Relaxed crystal structures

Zn2Si2As3P (C2), relaxed in HSE06+D3:
{"group": "C2", "cell": {"a": 11.967, "b": 5.51, "c": 5.488, "beta": 116.93}, "sites": [["Zn", "4c", 0.1212, 0, 0.8621], ["Si", "4c", 0.1232, 0.5136, 0.3784], ["As", "2a", 0, 0.2737, 0], ["As", "4c", 0.2498, 0.7601, 0.2625], ["P", "2b", 0, 0.7379, 0.5]]}

MgSnAsP (I212121), relaxed in HSE06+D3:
{"group": "I2_12_12_1", "cell": {"a": 5.861, "b": 5.949, "c": 11.538}, "sites": [["Mg", "4c", 0, 0.25, 0.1161], ["Sn", "4c", 0, 0.25, 0.6237], ["As", "4a", 0.7576, 0, 0.25], ["P", "4b", 0.25, 0.9916, 0]]}

HgGa4As4S (R3m), relaxed in HSE06+D3:
{"group": "R3m", "cell": {"a": 3.981, "c": 49.261}, "sites": [["Hg", "3a", 0, 0, 0], ["Ga", "3a", 0, 0, 0.1985], ["Ga", "3a", 0, 0, 0.4005], ["Ga", "3a", 0, 0, 0.5972], ["Ga", "3a", 0, 0, 0.7995], ["As", "3a", 0, 0, 0.0512], ["As", "3a", 0, 0, 0.2479], ["As", "3a", 0, 0, 0.45], ["As", "3a", 0, 0, 0.8489], ["S", "3a", 0, 0, 0.6433]]}

HgGa4As4S (Cm), relaxed in HSE06+D3:
{"group": "Cm", "cell": {"a": 13.241, "b": 3.976, "c": 9.798, "beta": 119.1}, "sites": [["Hg", "2a", 0, 0, 0], ["Ga", "2a", 0.2057, 0, 0.805], ["Ga", "2a", 0.41, 0, 0.6014], ["Ga", "2a", 0.6135, 0, 0.4143], ["Ga", "2a", 0.8079, 0, 0.2112], ["As", "2a", 0.0072, 0, 0.745], ["As", "2a", 0.2128, 0, 0.5601], ["As", "2a", 0.4106, 0, 0.3529], ["As", "2a", 0.7945, 0, 0.9577], ["S", "2a", 0.6236, 0, 0.1846]]}
